Relaxed structures from a DFT study of the hcp Ru(0001) / bcc Mo(001) junction

They can include metastable forms and reference structures, such as a clean host or a free molecule. Learned potentials proposed many of the starting structures, and made any amorphous part.

The stack (Mo20Ru23), relaxed in r2SCAN under constraints:
43
Lattice="4.5699 0 0 -2.2849 6.7222 0 0 0 34" pbc="T T F"
Ru 3.043 0 6.5
Ru 0.758 1.344 6.5
Ru 3.043 2.689 6.5
Ru 0.758 4.033 6.5
Ru -1.527 5.378 6.5
Ru 0.004 0 8.649
Ru 2.289 1.344 8.649
Ru 0.004 2.689 8.649
Ru 2.289 4.033 8.649
Ru 0.004 5.378 8.649
Ru 0.758 1.328 10.774
Ru 3.037 2.69 10.767
Ru 0.758 4.053 10.774
Ru -1.525 5.389 10.807
Ru 0.759 6.713 10.807
Ru 0.002 2.69 12.841
Ru 2.275 1.316 12.921
Ru 2.275 4.063 12.921
Ru -0.008 5.393 13.027
Ru 2.277 6.709 13.028
Ru 3.078 2.689 14.916
Ru 0.764 1.428 15.069
Ru 0.764 3.952 15.069
Mo 2.943 0.095 15.342
Mo -1.626 5.285 15.34
Mo 0.427 0.418 17.319
Mo 2.549 2.691 17.316
Mo 0.426 4.961 17.319
Mo 2.658 0.452 18.782
Mo 0.339 2.69 18.77
Mo 2.658 4.927 18.783
Mo 0.373 0.452 20.377
Mo 2.653 2.689 20.377
Mo 0.373 4.927 20.377
Mo 2.648 0.449 21.908
Mo 0.363 2.689 21.908
Mo 2.648 4.93 21.908
Mo 0.363 0.449 23.468
Mo 2.648 2.689 23.468
Mo 0.363 4.93 23.468
Mo 2.648 0.449 25.028
Mo 0.363 2.689 25.028
Mo 2.648 4.93 25.028

The stack (Mo21Ru22), relaxed in r2SCAN under constraints:
43
Lattice="4.5699 0 0 -2.2849 6.7222 0 0 0 34" pbc="T T F"
Ru 3.043 0 6.5
Ru 0.758 1.344 6.5
Ru 3.043 2.689 6.5
Ru 0.758 4.033 6.5
Ru -1.527 5.378 6.5
Ru 0.004 0 8.649
Ru 2.289 1.344 8.649
Ru 0.004 2.689 8.649
Ru 2.289 4.033 8.649
Ru 0.004 5.378 8.649
Ru 0.753 1.354 10.764
Ru 3.049 2.706 10.795
Ru 0.762 4.035 10.797
Ru -1.52 5.364 10.796
Ru 0.754 6.713 10.765
Ru 2.285 1.356 12.871
Ru 2.284 6.709 12.876
Ru -0.005 2.728 12.968
Ru 2.28 4.036 13.048
Ru -0.005 5.342 12.977
Ru 0.767 1.343 14.946
Ru 3.052 0.007 14.96
Mo 3.001 2.567 15.264
Mo -1.571 5.505 15.286
Mo 0.675 4.031 15.426
Mo 0.629 1.822 17.363
Mo 2.922 4.012 17.421
Mo 0.631 6.196 17.368
Mo 2.911 1.756 18.818
Mo -1.659 6.264 18.82
Mo 0.629 4.01 18.854
Mo 0.631 1.764 20.433
Mo 2.915 4.009 20.438
Mo 0.63 6.255 20.434
Mo 2.911 1.769 21.963
Mo 0.626 4.01 21.963
Mo -1.659 6.25 21.963
Mo 0.626 1.769 23.523
Mo 2.911 4.01 23.523
Mo 0.626 6.25 23.523
Mo 2.911 1.769 25.084
Mo 0.626 4.01 25.084
Mo -1.659 6.25 25.084

The stack (Mo20Ru23), relaxed in r2SCAN under constraints:
43
Lattice="4.5699 0 0 -2.2849 6.7222 0 0 0 34" pbc="T T F"
Ru 3.043 0 6.5
Ru 0.758 1.344 6.5
Ru 3.043 2.689 6.5
Ru 0.758 4.033 6.5
Ru -1.527 5.378 6.5
Ru 0.004 0 8.649
Ru 2.289 1.344 8.649
Ru 0.004 2.689 8.649
Ru 2.289 4.033 8.649
Ru 0.004 5.378 8.649
Ru 0.748 1.329 10.77
Ru 3.033 2.706 10.77
Ru 0.765 4.054 10.8
Ru -1.528 5.379 10.777
Ru 0.765 6.704 10.799
Ru 2.284 1.334 12.867
Ru 0 2.7 12.866
Ru 2.282 4.077 12.982
Ru 2.282 6.68 12.984
Ru -0.018 5.379 13.08
Ru 3.043 2.682 14.949
Ru 0.758 1.354 14.951
Mo 3.004 0.118 15.225
Mo 0.72 3.92 15.221
Ru -1.585 5.379 15.423
Mo 0.606 0.794 17.34
Mo 2.889 3.233 17.339
Mo 0.609 5.374 17.38
Mo 2.887 0.906 18.785
Mo 0.602 3.121 18.785
Mo -1.68 5.375 18.836
Mo 0.604 0.9 20.399
Mo 2.889 3.126 20.399
Mo 0.604 5.374 20.404
Mo 2.888 0.893 21.933
Mo 0.603 3.134 21.933
Mo -1.682 5.375 21.933
Mo 0.603 0.893 23.493
Mo 2.888 3.134 23.493
Mo 0.603 5.375 23.493
Mo 2.888 0.893 25.053
Mo 0.603 3.134 25.053
Mo -1.682 5.375 25.053

The stack (Mo21Ru25), relaxed in r2SCAN under constraints:
46
Lattice="4.5699 0 0 -2.2849 6.7222 0 0 0 34" pbc="T T F"
Ru 3.043 0 6.5
Ru 0.758 1.344 6.5
Ru 3.043 2.689 6.5
Ru 0.758 4.033 6.5
Ru -1.527 5.378 6.5
Ru 0.004 0 8.649
Ru 2.289 1.344 8.649
Ru 0.004 2.689 8.649
Ru 2.289 4.033 8.649
Ru 0.004 5.378 8.649
Ru 3.041 0.001 10.782
Ru 0.76 1.361 10.787
Ru 3.045 2.698 10.794
Ru 0.76 4.026 10.794
Ru -1.525 5.363 10.786
Ru 0.011 0 12.885
Ru 2.295 1.358 12.924
Ru 0.01 5.365 12.925
Ru -0.016 2.705 12.986
Ru 2.268 4.018 12.986
Ru 3.067 0.001 15.025
Ru 0.765 1.277 15.034
Ru -1.52 5.447 15.034
Ru 2.981 2.661 15.197
Ru 0.696 4.064 15.198
Mo 1.96 0 17.248
Mo -0.061 2.266 17.218
Mo 2.226 4.452 17.217
Mo 2.168 2.234 18.738
Mo -0.117 4.486 18.737
Mo 2.124 6.721 18.751
Mo -0.132 2.241 20.3
Mo 2.153 4.479 20.299
Mo -0.131 6.721 20.305
Mo 2.153 2.239 21.857
Mo -0.132 4.481 21.857
Mo 2.15 6.721 21.856
Mo -0.133 2.24 23.414
Mo 2.152 4.48 23.414
Mo -0.133 6.721 23.414
Mo 2.152 2.24 24.974
Mo -0.133 4.48 24.974
Mo 2.152 6.721 24.974
Mo -0.133 2.24 26.534
Mo 2.152 4.48 26.534
Mo -0.133 6.721 26.534

The stack (Mo20Ru23), relaxed in r2SCAN under constraints:
43
Lattice="4.5699 0 0 -2.2849 6.7222 0 0 0 34" pbc="T T F"
Ru 3.043 0 6.5
Ru 0.758 1.344 6.5
Ru 3.043 2.689 6.5
Ru 0.758 4.033 6.5
Ru -1.527 5.378 6.5
Ru 0.004 0 8.649
Ru 2.289 1.344 8.649
Ru 0.004 2.689 8.649
Ru 2.289 4.033 8.649
Ru 0.004 5.378 8.649
Ru 3.049 0.006 10.803
Ru 0.762 1.337 10.779
Ru 3.046 2.686 10.781
Ru 0.766 4.034 10.798
Ru -1.53 5.384 10.773
Ru 0.016 2.681 12.921
Ru 2.302 4.036 12.944
Ru 0.015 5.379 12.932
Ru 0.004 0.004 12.971
Ru 2.287 1.351 12.975
Ru 0.716 1.364 15.144
Ru 3.087 2.746 15.083
Ru -1.513 5.352 15.064
Mo 2.959 0.023 15.177
Mo 0.864 3.99 15.152
Mo -0.487 4.188 17.349
Mo 2.198 6.487 17.298
Mo 2.046 1.954 17.356
Mo -0.275 1.966 18.82
Mo 1.973 4.205 18.807
Mo -0.249 6.448 18.802
Mo 2.01 1.968 20.398
Mo -0.273 4.207 20.398
Mo 2.01 6.45 20.389
Mo -0.274 1.968 21.932
Mo 2.011 4.209 21.932
Mo -0.274 6.45 21.932
Mo 2.011 1.968 23.492
Mo -0.274 4.209 23.492
Mo 2.011 6.45 23.492
Mo -0.274 1.968 25.052
Mo 2.011 4.209 25.052
Mo -0.274 6.45 25.052

The stack (Mo21Ru23), relaxed in r2SCAN under constraints:
44
Lattice="4.5699 0 0 -2.2849 6.7222 0 0 0 34" pbc="T T F"
Ru 3.043 0 6.5
Ru 0.758 1.344 6.5
Ru 3.043 2.689 6.5
Ru 0.758 4.033 6.5
Ru -1.527 5.378 6.5
Ru 0.004 0 8.649
Ru 2.289 1.344 8.649
Ru 0.004 2.689 8.649
Ru 2.289 4.033 8.649
Ru 0.004 5.378 8.649
Ru 3.037 0.006 10.769
Ru 0.762 1.351 10.79
Ru 3.061 2.691 10.781
Ru 0.762 4.029 10.79
Ru -1.533 5.375 10.768
Ru 2.316 1.343 12.891
Ru 0.046 2.689 12.942
Ru 2.316 4.037 12.893
Ru 0.005 5.433 12.886
Ru 2.29 6.668 12.885
Ru 1.122 0.505 15.123
Ru 3.278 2.697 15.136
Ru 1.124 4.88 15.122
Mo 3.377 0.433 16.394
Mo 1.023 2.693 16.428
Mo -1.191 4.956 16.397
Mo 1.073 0.447 18.036
Mo 3.361 2.694 18.033
Mo 1.072 4.941 18.036
Mo 3.358 0.452 19.542
Mo 1.071 2.694 19.547
Mo -1.212 4.936 19.542
Mo 1.073 0.454 21.138
Mo 3.358 2.694 21.138
Mo 1.073 4.934 21.138
Mo 3.358 0.453 22.677
Mo 1.073 2.694 22.677
Mo -1.212 4.935 22.677
Mo 1.073 0.453 24.237
Mo 3.358 2.694 24.237
Mo 1.073 4.935 24.237
Mo 3.358 0.453 25.797
Mo 1.073 2.694 25.797
Mo -1.212 4.935 25.797

One of the parted halves (Ru25), relaxed in r2SCAN with the first 10 atoms held:
25
Lattice="4.5699 0 0 -2.2849 6.7222 0 0 0 34" pbc="T T F"
Ru 3.043 0 6.5
Ru 0.758 1.344 6.5
Ru 3.043 2.689 6.5
Ru 0.758 4.033 6.5
Ru -1.527 5.378 6.5
Ru 0.004 0 8.649
Ru 2.289 1.344 8.649
Ru 0.004 2.689 8.649
Ru 2.289 4.033 8.649
Ru 0.004 5.378 8.649
Ru 3.042 0.002 10.796
Ru 0.757 1.346 10.796
Ru 3.042 2.691 10.796
Ru 0.757 4.035 10.796
Ru -1.528 5.38 10.796
Ru 0.002 0 12.959
Ru 2.287 1.345 12.96
Ru 0.002 2.689 12.959
Ru 2.287 4.033 12.96
Ru 0.002 5.378 12.959
Ru 3.037 0.002 15.033
Ru 0.752 1.347 15.034
Ru 3.036 2.691 15.033
Ru 0.752 4.035 15.034
Ru -1.534 5.38 15.033

One of the parted halves (Mo21), relaxed in r2SCAN with the first 9 atoms held:
21
Lattice="4.5699 0 0 -2.2849 6.7222 0 0 0 34" pbc="T T F"
Mo 2.648 0.449 21.908
Mo 0.363 2.689 21.908
Mo 2.648 4.93 21.908
Mo 0.363 0.449 23.468
Mo 2.648 2.689 23.468
Mo 0.363 4.93 23.468
Mo 2.648 0.449 25.028
Mo 0.363 2.689 25.028
Mo 2.648 4.93 25.028
Mo 2.642 0.167 15.804
Mo 2.644 5.21 15.805
Mo 0.37 2.689 15.85
Mo 0.362 0.499 17.218
Mo 2.646 2.689 17.168
Mo 0.361 4.88 17.218
Mo 2.647 0.456 18.783
Mo 0.362 2.69 18.835
Mo 2.648 4.922 18.783
Mo 0.363 0.456 20.349
Mo 2.648 2.689 20.334
Mo 0.363 4.923 20.349

One of the parted halves (Mo21, net moment 3.5 μB), relaxed in r2SCAN with the first 9 atoms held:
21
Lattice="4.5699 0 0 -2.2849 6.7222 0 0 0 34" pbc="T T F"
Mo 2.648 0.449 21.908
Mo 0.363 2.689 21.908
Mo 2.648 4.93 21.908
Mo 0.363 0.449 23.468
Mo 2.648 2.689 23.468
Mo 0.363 4.93 23.468
Mo 2.648 0.449 25.028
Mo 0.363 2.689 25.028
Mo 2.648 4.93 25.028
Mo 2.638 0.173 15.802
Mo 0.365 2.691 15.847
Mo 2.647 5.207 15.803
Mo 0.36 0.499 17.214
Mo 2.646 2.69 17.163
Mo 0.362 4.882 17.214
Mo 2.645 0.456 18.781
Mo 0.362 2.69 18.832
Mo 2.648 4.924 18.781
Mo 0.362 0.456 20.346
Mo 2.647 2.69 20.33
Mo 0.362 4.923 20.346
